Relaxed structures: In0.8125Ga0.1875As/In0.0625Al0.9375As0.625Sb0.375 on InP(001)

Each layer is strained to the substrate's lattice, and an alloy is one quasirandom cell.

A superlattice of the two layers (Al22As37Ga5In21Sb11), relaxed in r2SCAN:
96
Lattice="8.3226 0 0 0 8.3226 0 0 0 35.9734" pbc="T T T"
In 4.209 0.048 0.779
Ga 4.221 4.115 0.814
In 8.268 4.175 0.852
In 8.253 8.303 0.905
As 2.19 4.142 2.2
As 2.113 0.008 2.324
As 6.135 4.23 2.366
As 6.181 8.22 2.488
In 2.122 2.117 3.848
In 2.133 6.196 3.82
In 6.202 2.103 3.895
Ga 6.177 6.188 3.874
As 8.233 6.217 5.236
As 0.014 2.08 5.363
As 4.238 6.136 5.395
As 4.149 2.174 5.487
Ga 4.175 4.174 6.89
In 8.31 4.184 6.876
In 4.171 8.296 6.893
In 8.306 8.28 6.871
As 2.178 4.176 8.32
As 6.146 4.163 8.348
As 2.081 8.313 8.437
As 6.236 8.32 8.463
In 2.123 2.122 9.959
In 6.207 2.119 9.975
In 2.12 6.206 9.953
In 6.204 6.204 9.971
As 0.002 2.097 11.49
As 0.009 6.221 11.462
As 4.168 2.174 11.614
As 4.152 6.156 11.579
Ga 4.166 4.189 13.032
In 8.317 8.304 13.026
In 8.322 4.176 13.058
In 4.162 8.305 13.07
As 2.197 4.171 14.488
As 6.132 4.259 14.507
As 6.252 8.211 14.625
As 2.066 8.321 14.611
In 6.203 2.109 15.998
Ga 6.217 6.197 16.03
In 2.131 2.125 16.108
In 2.106 6.204 16.129
As 8.279 2.205 17.55
As 8.181 6.124 17.512
As 4.309 6.237 17.591
As 4.221 2.081 17.685
In 8.208 0.007 18.967
Al 4.291 4.18 18.982
Al 8.18 4.158 18.993
Al 4.296 8.301 18.967
Sb 2.083 4.163 20.428
Sb 2.178 0.001 20.503
As 6.223 4.146 20.502
As 6.137 0.019 20.568
Al 6.144 2.094 21.939
Al 6.216 6.233 21.862
Al 2.08 6.222 22.026
Al 2.195 2.104 22.063
As 4.198 2.095 23.479
Sb 8.302 2.084 23.487
Sb 4.194 6.237 23.533
Sb 8.27 6.247 23.52
Al 4.173 0.127 24.973
Al 4.176 4.043 24.977
Al 8.314 0.017 25.099
Al 8.312 4.153 25.097
As 2.122 0.042 26.404
As 6.202 0.044 26.397
As 2.13 4.131 26.39
As 6.196 4.128 26.389
Al 2.215 6.24 27.721
Al 6.126 6.243 27.682
Al 2.102 2.096 27.816
Al 6.223 2.091 27.781
As 8.296 2.158 29.105
Sb 8.309 6.177 29.141
As 4.189 2.081 29.178
As 4.196 6.246 29.191
Al 4.243 4.15 30.547
Al 4.247 0.014 30.551
In 8.241 0.118 30.733
Al 8.208 4.033 30.658
Sb 2.101 4.094 32.09
As 6.185 4.111 32.067
As 6.068 0.041 32.186
Sb 2.236 0.057 32.227
Al 6.185 6.21 33.419
Al 6.085 2.111 33.575
Al 2.094 6.197 33.634
Al 2.252 2.128 33.834
Sb 8.242 6.255 35.035
Sb 8.258 2.063 35.076
Sb 4.207 6.133 35.145
As 4.253 2.195 35.242
